Relaxed structures from a DFT study of Si on Zr's site next to a vacancy of O in ZrO2 (P21/c)

They can include metastable forms and reference structures, such as a clean host or a free molecule. Learned potentials proposed many of the starting structures, and made any amorphous part.

A periodic cell (O95SiZr47, charge +2), relaxed in r2SCAN:
143
Lattice="-4.2817 -10.4501 -5.2588 4.2817 -10.4501 5.2588 -11.1779 5.2251 5.2588" pbc="T T T"
Zr -3.389 -10.316 -3.779
O -4.942 -9.111 -2.824
O -4.49 -11.786 -2.466
O -4.477 -6.544 -2.5
O -7.743 -9.513 -1.869
O -2.614 -14.801 -1.816
O -2.637 -9.578 -1.848
O -2.587 -4.289 -1.839
Zr -6.061 -10.671 -1.515
Zr -6.053 -5.436 -1.506
Zr -3.81 -13.295 -1.085
Zr -8.956 -8.057 -1.102
Zr -3.818 -8.073 -1.133
O -2.091 -17.455 -0.824
O -2.078 -12.202 -0.804
O -7.258 -12.139 -0.763
O -12.444 -6.958 -0.786
O -7.262 -6.913 -0.772
O -2.107 -6.933 -0.818
O -0.348 -20.037 -0.367
O -5.386 -14.425 -0.096
O -0.19 -14.425 -0.104
O -10.526 -9.176 -0.114
O -5.377 -9.172 -0.133
O -0.268 -9.166 -0.124
O -10.571 -3.958 -0.117
O -0.252 -4.028 -0.075
O -5.356 -3.934 -0.142
O -4.906 -11.728 0.144
O -10.084 -6.502 0.115
O -4.919 -6.485 0.133
O -3.019 -3.482 0.747
O -3.042 -13.971 0.813
O -8.183 -8.746 0.788
O -3.045 -8.73 0.783
O -13.488 -3.501 0.766
O -8.194 -3.54 0.763
Zr -1.382 -18.068 1.115
Zr -1.344 -12.853 1.113
Zr -6.484 -12.829 1.118
Zr -11.616 -7.63 1.111
Zr -6.488 -7.611 1.119
Zr -1.367 -7.587 1.091
Zr -11.696 -2.409 1.074
Zr -6.494 -2.404 1.093
Zr -1.303 -2.389 1.153
Zr -4.266 -15.463 1.534
Zr 0.885 -15.467 1.542
Zr -9.405 -10.216 1.541
Zr -4.244 -10.223 1.526
Zr 0.782 -10.169 1.45
Zr -9.414 -5.002 1.521
Zr -4.24 -4.98 1.507
Zr -4.25 0.198 1.527
Zr 0.888 -5.051 1.558
O -2.545 -16.609 1.837
O -2.496 -11.324 1.824
O -12.826 -6.132 1.827
O -2.531 -6.098 1.823
O -7.687 -0.91 1.819
O -7.696 -11.339 1.859
O -7.729 -6.176 1.895
O -2.551 -0.93 1.876
O -5.84 -14.342 2.518
O -0.662 -14.316 2.524
O -10.975 -9.084 2.53
O -5.81 -9.109 2.528
O -0.598 -9.094 2.505
O -11.002 -3.877 2.498
O -5.817 -3.886 2.479
O -0.659 -3.882 2.541
O -5.819 1.333 2.502
O -5.367 -17.019 2.736
O -0.13 -11.768 2.735
O -10.532 -1.328 2.741
O -5.347 -1.345 2.739
O -5.348 -11.791 2.756
O -10.49 -11.687 2.776
O -10.499 -6.557 2.762
O -5.359 -6.552 2.783
O -0.212 -6.576 2.758
O 1.857 -9.738 3.261
O -8.667 -14.831 3.433
O -3.489 -14.784 3.411
O -3.461 -9.538 3.419
O -8.626 -4.286 3.369
O -3.463 -4.297 3.396
O -8.622 0.864 3.438
O -8.605 -9.476 3.472
Zr -6.947 -15.918 3.731
Zr -12.071 -10.676 3.739
Zr -6.933 -10.684 3.739
Zr -1.784 -10.691 3.747
Zr -12.108 -5.447 3.715
Zr -6.936 -5.426 3.742
Zr -1.773 -5.44 3.741
Zr -12.082 -0.227 3.742
Zr -6.912 -0.218 3.734
Si 3.098 -10.655 3.874
Zr -9.875 -13.31 4.093
Zr -9.838 -2.829 4.127
Zr -4.673 -2.823 4.131
Zr -4.704 -13.299 4.152
Zr 0.496 -13.254 4.155
Zr -4.671 -8.053 4.163
Zr 0.48 -8.066 4.161
Zr -9.846 -8.022 4.175
Zr -9.831 2.33 4.292
O -8.146 -12.209 4.418
O -2.978 -12.173 4.446
O -8.139 -1.715 4.439
O 2.25 -11.947 4.512
O -2.976 -6.926 4.471
O -8.226 -6.754 4.676
O -1.097 -9.191 5.118
O -6.237 -3.948 5.08
O -6.295 -9.156 5.182
O -10.982 -11.796 5.387
O -5.823 -11.719 5.381
O -0.635 -11.731 5.367
O -10.952 -6.469 5.388
O -0.601 -6.541 5.364
O -10.936 -1.311 5.385
O -5.785 -1.26 5.381
O -5.784 -6.518 5.459
O -10.806 3.73 5.524
O -3.914 -8.764 6.04
O 1.262 -8.811 5.973
O -9.032 -3.632 5.995
O -3.899 -3.529 6.032
O -9.017 1.61 6.05
O -9.117 -8.601 6.159
Zr -7.325 -7.694 6.348
Zr -7.362 -2.361 6.335
Zr -2.222 -7.624 6.369
Zr -5.1 -10.246 6.813
Zr -5.135 -4.925 6.764
O -8.552 -11.295 7.046
O -3.477 -6.178 7.123
O -8.589 -0.948 7.121
O -6.537 -3.676 7.649
O -6.619 -9.001 7.829
O -7.168 -6.21 7.935

A periodic cell (O95SiZr47), relaxed in r2SCAN:
143
Lattice="-4.2817 -10.4501 -5.2588 4.2817 -10.4501 5.2588 -11.1779 5.2251 5.2588" pbc="T T T"
Zr -3.403 -10.235 -3.759
O -4.981 -9.12 -2.701
O -4.508 -11.775 -2.451
O -4.468 -6.592 -2.516
O -2.649 -14.811 -1.798
O -7.781 -9.557 -1.842
O -2.618 -9.549 -1.831
O -2.619 -4.349 -1.848
Zr -6.062 -10.668 -1.507
Zr -6.051 -5.471 -1.547
Zr -3.83 -13.275 -1.098
Zr -8.973 -8.059 -1.105
Zr -3.813 -8.069 -1.095
O -2.069 -17.505 -0.888
O -7.258 -12.178 -0.797
O -2.108 -12.18 -0.808
O -7.242 -6.962 -0.818
O -12.434 -6.945 -0.803
O -2.09 -6.944 -0.775
O -5.39 -14.426 -0.112
O -0.252 -14.387 -0.125
O -10.541 -9.184 -0.115
O -5.374 -9.186 -0.093
O -0.257 -9.18 -0.108
O -10.521 -3.964 -0.117
O -5.387 -3.961 -0.141
O -0.244 -3.986 -0.116
O -0.151 -19.554 0.008
O -4.925 -11.727 0.148
O -10.075 -6.5 0.108
O -4.915 -6.498 0.12
O -3.075 -13.92 0.832
O -8.2 -8.729 0.791
O -3.029 -8.729 0.824
O -13.274 -3.567 0.784
O -8.204 -3.491 0.814
O -3.046 -3.485 0.753
Zr -1.29 -18.144 1.08
Zr -6.498 -12.852 1.109
Zr -1.346 -12.849 1.095
Zr -11.653 -7.616 1.096
Zr -6.489 -7.619 1.109
Zr -1.33 -7.602 1.112
Zr -11.65 -2.405 1.093
Zr -6.487 -2.393 1.103
Zr -1.304 -2.359 1.109
Zr 0.858 -10.253 1.438
Zr -4.233 -15.456 1.545
Zr 0.898 -15.476 1.511
Zr -9.411 -10.233 1.525
Zr -4.248 -10.23 1.538
Zr -9.404 -5.01 1.526
Zr -4.25 -4.984 1.498
Zr 0.903 -4.996 1.525
Zr -4.258 0.209 1.53
O -2.519 -16.563 1.785
O -7.687 -11.352 1.825
O -2.492 -11.299 1.821
O -12.819 -6.116 1.833
O -7.675 -6.106 1.814
O -2.537 -6.103 1.814
O -7.678 -0.877 1.817
O -2.537 -0.89 1.815
O -5.826 -14.334 2.518
O -0.667 -14.335 2.503
O -10.992 -9.099 2.514
O -5.809 -9.102 2.52
O -10.962 -3.881 2.524
O -5.825 -3.88 2.492
O -0.676 -3.854 2.508
O -5.838 1.347 2.518
O -0.459 -9.096 2.597
O -5.36 -17.014 2.733
O -0.186 -11.787 2.748
O -10.488 -6.569 2.735
O -5.359 -1.338 2.743
O -5.345 -11.791 2.759
O -10.505 -11.726 2.761
O -5.345 -6.56 2.766
O -0.23 -6.538 2.757
O -10.499 -1.34 2.763
O -8.626 -14.787 3.43
O -3.489 -14.802 3.439
O -8.627 -9.54 3.394
O -3.459 -9.54 3.436
O -8.648 -4.35 3.447
O -3.489 -4.307 3.393
O -8.664 0.9 3.448
Zr -6.938 -15.898 3.737
Zr -12.081 -10.668 3.732
Zr -6.941 -10.694 3.736
Zr -12.095 -5.45 3.701
Zr -6.926 -5.45 3.738
Zr -1.8 -5.414 3.72
Zr -12.079 -0.232 3.735
Zr -6.955 -0.204 3.737
Zr -1.762 -10.681 3.751
Zr 0.469 -13.305 4.13
Zr -9.845 -8.074 4.128
Zr -4.701 -2.827 4.148
Zr -9.884 -13.326 4.163
Zr -4.69 -13.286 4.161
Zr -4.684 -8.058 4.157
Zr 0.411 -7.954 4.235
Zr -9.836 -2.834 4.158
Zr -9.91 2.456 4.2
O 2.294 -12.214 4.335
O -2.953 -12.178 4.444
O -8.122 -6.956 4.444
O -8.126 -1.741 4.442
O -8.137 -12.163 4.462
O -2.971 -6.927 4.469
O -6.261 -9.194 5.138
O -6.264 -3.963 5.111
O -1.131 -9.184 5.158
O -10.959 -6.495 5.343
O -10.965 -11.692 5.368
O -5.777 -11.727 5.38
O -0.614 -11.727 5.367
O -5.805 -6.514 5.441
O -0.618 -6.519 5.369
O -10.93 -1.291 5.394
O -5.788 -1.274 5.375
O -10.833 3.823 5.557
O -9.053 -8.82 5.989
O 1.233 -8.764 6.001
O -3.918 -3.539 6.035
O -3.937 -8.732 6.061
O -9.071 -3.547 6.112
O -9.07 1.701 6.059
Zr -7.361 -7.692 6.323
Zr -2.247 -7.618 6.386
Zr -7.35 -2.37 6.379
Zr -5.12 -10.237 6.804
Zr -5.162 -4.957 6.815
O -8.76 -6.343 7.038
O -8.561 -11.363 7.101
O -3.466 -6.159 7.125
O -8.562 -0.875 7.077
O -6.578 -3.74 7.7
O -6.683 -9.081 7.772
O -6.61 -6.454 8.134
Si -8.229 -5.799 8.584

A periodic cell (O95SiZr47, charge -1, net moment 1 μB), relaxed in r2SCAN:
143
Lattice="-4.2817 -10.4501 -5.2588 4.2817 -10.4501 5.2588 -11.1779 5.2251 5.2588" pbc="T T T"
Zr -3.408 -10.237 -3.772
O -4.99 -9.121 -2.701
O -4.505 -11.781 -2.473
O -4.469 -6.591 -2.521
O -2.649 -14.819 -1.792
O -7.786 -9.563 -1.83
O -2.633 -9.562 -1.836
O -2.639 -4.344 -1.817
Zr -6.057 -5.472 -1.551
Zr -6.061 -10.669 -1.51
Zr -3.834 -13.281 -1.103
Zr -8.977 -8.063 -1.101
Zr -3.817 -8.066 -1.1
O -2.058 -17.515 -0.895
O -7.257 -12.176 -0.798
O -2.109 -12.187 -0.82
O -12.379 -6.969 -0.822
O -7.242 -6.968 -0.814
O -2.095 -6.955 -0.801
O -5.394 -14.431 -0.118
O -0.242 -14.381 -0.122
O -10.54 -9.187 -0.114
O -5.387 -9.187 -0.091
O -0.274 -9.164 -0.141
O -10.52 -3.958 -0.123
O -5.409 -3.969 -0.127
O -0.262 -3.958 -0.123
O -0.142 -19.522 0.029
O -4.925 -11.728 0.137
O -10.056 -6.497 0.116
O -4.914 -6.495 0.107
O -3.081 -13.927 0.825
O -8.206 -8.727 0.807
O -3.051 -8.719 0.824
O -13.27 -3.564 0.788
O -8.208 -3.497 0.813
O -3.053 -3.49 0.768
Zr -1.291 -18.125 1.084
Zr -6.512 -12.854 1.111
Zr -1.355 -12.857 1.092
Zr -11.651 -7.621 1.095
Zr -6.487 -7.619 1.104
Zr -1.333 -7.602 1.097
Zr -11.651 -2.398 1.091
Zr -6.5 -2.389 1.115
Zr -1.303 -2.357 1.097
Zr 0.833 -10.246 1.431
Zr -4.244 -15.469 1.53
Zr 0.907 -15.45 1.515
Zr -9.414 -10.231 1.538
Zr -4.257 -10.233 1.536
Zr -9.41 -5.008 1.529
Zr -4.246 -4.991 1.507
Zr 0.915 -4.986 1.515
Zr -4.259 0.206 1.531
O -2.519 -16.555 1.783
O -7.683 -11.33 1.835
O -2.513 -11.307 1.807
O -12.818 -6.109 1.814
O -7.691 -6.125 1.837
O -2.524 -6.094 1.804
O -7.69 -0.873 1.815
O -2.543 -0.892 1.834
O -0.69 -14.351 2.504
O -5.811 -14.327 2.513
O -10.982 -9.099 2.522
O -5.822 -9.099 2.528
O -0.567 -9.096 2.536
O -10.968 -3.884 2.512
O -5.824 -3.88 2.501
O -0.672 -3.86 2.505
O -5.838 1.344 2.51
O -5.325 -17.026 2.738
O -0.218 -11.821 2.731
O -10.492 -6.567 2.746
O -5.341 -6.565 2.725
O -0.209 -6.562 2.746
O -5.349 -11.788 2.76
O -10.498 -11.738 2.766
O -10.504 -1.349 2.755
O -5.367 -1.34 2.754
O -8.615 -14.802 3.438
O -3.494 -14.807 3.438
O -3.483 -9.569 3.443
O -8.628 -9.527 3.442
O -8.65 -4.334 3.446
O -3.491 -4.331 3.413
O -8.675 0.889 3.443
Si 2.526 -10.691 3.581
Zr -6.922 -15.899 3.726
Zr -12.074 -10.668 3.731
Zr -6.933 -10.678 3.75
Zr -1.774 -10.684 3.737
Zr -12.103 -5.447 3.694
Zr -6.917 -5.439 3.731
Zr -1.777 -5.437 3.719
Zr -12.077 -0.215 3.735
Zr -6.958 -0.21 3.739
Zr 0.422 -13.321 4.148
Zr -9.898 2.477 4.143
Zr -9.873 -13.336 4.155
Zr -4.689 -13.288 4.153
Zr -9.831 -8.047 4.166
Zr -4.691 -8.047 4.153
Zr 0.448 -8.032 4.177
Zr -9.841 -2.826 4.153
Zr -4.694 -2.837 4.168
O -2.957 -12.189 4.44
O 2.119 -12.091 4.43
O -2.948 -6.961 4.431
O -8.121 -1.744 4.444
O -8.128 -12.168 4.454
O -8.159 -6.875 4.539
O -1.112 -9.197 5.135
O -6.275 -3.956 5.123
O -6.274 -9.159 5.161
O -5.781 -6.484 5.316
O -10.959 -11.671 5.368
O -5.778 -11.709 5.378
O -0.643 -11.731 5.379
O -10.97 -6.496 5.35
O -0.6 -6.531 5.352
O -10.936 -1.267 5.379
O -5.788 -1.268 5.386
O -10.853 3.841 5.503
O 1.229 -8.755 6.019
O -3.923 -3.508 6.049
O -9.091 -8.697 6.091
O -3.935 -8.713 6.063
O -9.108 -3.506 6.128
O -9.063 1.709 6.074
Zr -7.318 -7.601 6.394
Zr -2.221 -7.615 6.365
Zr -7.344 -2.39 6.388
Zr -5.135 -10.215 6.804
Zr -5.167 -5.018 6.826
O -8.563 -11.341 7.083
O -3.35 -6.081 7.054
O -8.547 -0.868 7.073
O -8.611 -6.103 7.241
O -6.581 -3.769 7.714
O -6.748 -9.138 7.776
O -6.07 -6.674 7.86

A periodic cell (O191SiZr95, charge +2), relaxed in r2SCAN:
287
Lattice="12.0494 0 -10.5175 -14.5882 -5.2251 -5.2588 -8.5635 10.4501 -10.5175" pbc="T T T"
Zr -10.207 5.448 -24.767
O -6.623 6.547 -23.792
O -11.301 3.884 -23.562
O -9.437 6.099 -22.876
O -4.289 6.087 -22.888
Zr -12.877 5.011 -22.57
Zr -7.712 4.997 -22.555
Zr -5.471 7.599 -22.154
O -8.919 3.506 -21.839
O -7.049 1.281 -21.175
O -7.052 6.486 -21.159
O -1.895 6.485 -21.171
O -6.58 3.949 -20.918
O -11.732 3.956 -20.923
O -1.421 9.183 -20.925
O -4.701 6.917 -20.262
O -9.87 1.716 -20.242
O -4.715 1.703 -20.245
O -9.87 6.928 -20.243
O 0.427 6.958 -20.23
Zr -2.998 8.055 -19.951
Zr -13.3 2.839 -19.944
Zr -8.155 2.832 -19.942
Zr -3.01 2.824 -19.921
Zr 2.148 8.054 -19.942
Zr -5.921 0.231 -19.501
Zr -11.084 5.446 -19.518
Zr -5.915 5.443 -19.52
Zr -0.763 5.443 -19.518
Zr -16.234 5.454 -19.51
O -14.504 4.344 -19.235
O -9.358 4.332 -19.211
O 0.973 9.59 -19.242
O -4.234 4.275 -19.15
O -2.335 6.569 -18.552
O -2.338 1.348 -18.499
O -7.486 1.35 -18.523
O -12.658 6.562 -18.523
O -7.494 6.559 -18.526
O 2.818 6.564 -18.539
O -7.014 -1.328 -18.267
O -12.176 3.876 -18.291
O -7.023 3.886 -18.277
O -1.877 3.892 -18.252
O -17.326 3.98 -18.282
O -1.856 9.117 -18.305
O -5.135 6.157 -17.656
O -10.321 0.892 -17.593
O -0.005 0.889 -17.593
O -5.135 0.965 -17.553
O -15.466 6.11 -17.603
O -10.324 6.119 -17.606
O -0.003 6.113 -17.616
O 5.165 6.149 -17.635
Zr -8.592 -0.208 -17.297
Zr -3.435 -0.218 -17.292
Zr -18.905 5.001 -17.311
Zr -13.766 4.988 -17.31
Zr -8.625 5.006 -17.327
Zr -3.445 5.027 -17.293
Zr 1.714 5.011 -17.305
Zr -11.528 2.386 -16.882
Zr -6.363 2.437 -16.868
Zr -1.18 2.397 -16.867
Zr -11.525 7.611 -16.869
Zr -6.349 7.619 -16.908
Zr -1.192 7.628 -16.92
Zr 3.952 7.623 -16.889
O -4.626 -1.717 -16.577
O -14.962 3.44 -16.634
O -9.794 3.492 -16.584
O 0.515 3.509 -16.574
O -4.647 8.736 -16.611
O 0.534 8.719 -16.603
O -4.734 3.691 -16.372
O -2.759 6.505 -15.955
O -2.783 -3.96 -15.877
O -13.1 1.25 -15.898
O -7.898 1.303 -15.889
O 2.379 1.266 -15.897
O -13.084 6.477 -15.896
O -7.965 6.526 -15.898
O 2.383 6.499 -15.903
O -2.813 1.301 -15.843
O -17.799 3.851 -15.666
O -12.649 3.934 -15.657
O -7.474 4.001 -15.655
O 2.843 3.96 -15.651
O -7.454 9.179 -15.664
O -2.299 9.186 -15.675
O -7.453 -1.237 -15.646
O -2.289 -1.25 -15.649
O -2.299 3.939 -15.574
O -0.438 -3.511 -14.972
O -16.02 1.694 -15.027
O -10.763 1.736 -14.963
O -0.433 1.704 -14.978
O 4.706 1.731 -14.962
O -5.554 6.835 -15.029
O -15.911 6.937 -14.972
O -10.756 6.95 -14.957
O -0.421 6.935 -15.007
O -5.609 -3.446 -14.936
O -5.64 1.883 -14.865
Zr -9.026 -2.379 -14.671
Zr -3.873 -2.369 -14.666
Zr 1.288 -2.408 -14.676
Zr -19.376 2.817 -14.668
Zr -14.234 2.793 -14.701
Zr -9.047 2.829 -14.674
Zr -3.838 2.765 -14.681
Zr 1.274 2.835 -14.661
Zr 6.425 2.843 -14.654
Zr -9.068 8.108 -14.686
Zr -3.878 8.1 -14.706
Zr 3.518 0.215 -14.254
Zr -17.104 5.412 -14.261
Zr -11.962 5.431 -14.256
Zr 3.516 5.449 -14.25
Zr -6.925 5.517 -14.324
Zr -1.647 5.533 -14.276
Zr -11.952 0.215 -14.248
Zr -6.796 0.239 -14.229
Zr -1.597 0.217 -14.207
O -10.208 -0.86 -13.957
O 0.098 -0.903 -13.953
O -5.034 -0.793 -13.977
O -20.54 4.292 -13.967
O -15.39 4.303 -13.973
O -10.195 4.357 -13.957
O -5.098 9.549 -13.96
O 0.011 4.281 -13.917
O 5.235 4.347 -13.934
O -3.054 6.775 -13.393
O -3.206 -3.863 -13.262
O -13.544 1.332 -13.277
O 1.946 1.337 -13.264
O -13.517 6.557 -13.274
O -8.305 6.584 -13.27
O 1.925 6.559 -13.271
O -8.356 1.376 -13.248
O 7.087 1.353 -13.248
O -3.116 1.471 -13.195
O -3.71 4.254 -13.112
O 2.432 -1.361 -13.039
O -13.027 -1.35 -13.024
O -7.868 -1.308 -13.026
O -2.744 -1.315 -13.013
O -18.206 3.868 -13.03
O -13.053 3.869 -13.036
O -7.828 3.915 -13.044
O 2.402 3.881 -13.03
O -7.901 9.105 -13.036
O -5.852 5.941 -12.511
O -16.338 0.866 -12.368
O -6.041 -4.344 -12.332
O -0.845 0.849 -12.316
O -11.2 0.885 -12.339
O -5.998 0.949 -12.328
O 4.271 0.872 -12.332
O 9.412 0.881 -12.31
O -11.186 6.097 -12.341
O -0.905 6.056 -12.348
Zr -14.619 -0.23 -12.034
Zr -9.467 -0.207 -12.039
Zr -4.317 -0.228 -12.015
Zr 0.872 -0.237 -12.034
Zr 5.999 -0.219 -12.041
Zr -14.616 4.994 -12.05
Zr -9.486 4.988 -12.031
Zr 0.826 4.981 -12.049
Si -4.609 5.026 -11.903
Zr -17.516 2.371 -11.65
Zr -2.111 7.586 -11.69
Zr -7.233 -2.828 -11.621
Zr -2.065 -2.839 -11.617
Zr -12.397 2.386 -11.624
Zr -7.206 2.429 -11.609
Zr 3.093 2.388 -11.623
Zr 8.233 2.404 -11.609
Zr -12.378 7.618 -11.629
Zr -7.222 7.623 -11.626
Zr -2.051 2.322 -11.469
O -5.497 8.656 -11.367
O -10.648 -1.724 -11.329
O -5.5 -1.72 -11.341
O -0.341 -1.741 -11.322
O 4.815 -1.746 -11.345
O -15.817 3.499 -11.315
O -10.66 3.488 -11.333
O -0.382 3.487 -11.3
O 4.812 3.499 -11.327
O -5.447 3.733 -11.259
O -10.64 8.708 -11.338
O -3.77 6.088 -10.888
O -8.796 6.487 -10.661
O -3.654 -3.962 -10.635
O -8.804 -3.95 -10.634
O -3.659 1.2 -10.58
O -13.959 1.265 -10.63
O -8.772 1.294 -10.648
O 1.528 1.26 -10.631
O 6.664 1.277 -10.626
O -13.477 -1.271 -10.391
O -8.321 -1.251 -10.403
O -3.164 -1.308 -10.383
O 1.996 -1.284 -10.402
O -13.487 3.945 -10.389
O 1.974 3.942 -10.399
O -8.33 3.951 -10.404
O -8.283 9.147 -10.426
O -3.034 3.728 -10.252
O -6.438 1.76 -9.751
O -6.444 6.873 -9.802
O -11.619 -3.492 -9.702
O -6.48 -3.473 -9.711
O -1.246 1.608 -9.716
O -11.624 1.727 -9.712
O 3.842 1.743 -9.703
Zr -15.058 -2.385 -9.398
Zr -9.893 -2.378 -9.411
Zr -4.753 -2.403 -9.407
Zr 0.41 -2.4 -9.421
Zr -9.907 2.824 -9.409
Zr -4.71 2.835 -9.359
Zr 0.443 2.812 -9.398
Zr -12.814 0.22 -8.986
Zr -7.643 0.238 -9.001
Zr 2.659 0.215 -8.995
Zr 7.802 0.231 -8.996
Zr -2.504 5.348 -9.027
Zr -7.661 5.423 -8.987
Zr -2.521 0.166 -8.949
O -16.254 -0.872 -8.658
O -11.09 -0.876 -8.696
O -5.922 -0.859 -8.708
O -0.8 -0.934 -8.661
O 4.381 -0.881 -8.715
O -11.092 4.336 -8.699
O -0.772 4.294 -8.674
O -5.959 4.303 -8.645
O -4.069 6.543 -8.091
O -9.25 -3.856 -8.001
O -9.231 1.346 -8.013
O -4.072 1.34 -7.97
O 1.076 1.332 -7.996
O 6.223 1.364 -8
O -3.617 -1.352 -7.754
O -13.914 -1.338 -7.761
O -8.744 -1.326 -7.776
O 1.554 -1.346 -7.781
O -8.763 3.885 -7.765
O -3.622 3.882 -7.72
O -12.072 -4.356 -7.077
O -6.894 0.908 -7.092
O -1.741 0.886 -7.068
O 3.407 0.884 -7.083
Zr -10.327 -0.222 -6.786
Zr -5.192 -0.217 -6.771
Zr -0.019 -0.22 -6.783
Zr 5.131 -0.209 -6.798
Zr -5.192 5.003 -6.772
Zr -13.247 -2.832 -6.355
Zr -8.101 -2.836 -6.366
Zr -8.1 2.398 -6.353
Zr 2.219 2.39 -6.351
Zr -2.942 2.385 -6.33
O -11.516 -1.744 -6.074
O -6.377 -1.736 -6.075
O -1.243 -1.711 -6.047
O -6.391 3.522 -6.034
O -1.231 3.505 -6.037
O -9.665 -4.003 -5.376
O -4.529 1.271 -5.356
O 0.63 1.273 -5.366
O -9.193 -1.283 -5.146
O -4.052 -1.271 -5.133
O -4.049 3.965 -5.111
O -2.198 1.738 -4.423
Zr -5.631 -2.4 -4.156
Zr -3.405 0.227 -3.72
Zr 1.763 0.232 -3.734
O -6.802 -0.878 -3.445
O -1.668 -0.855 -3.433
O 0.191 1.349 -2.735
O -4.479 -1.347 -2.512
Zr -0.904 -0.211 -1.522
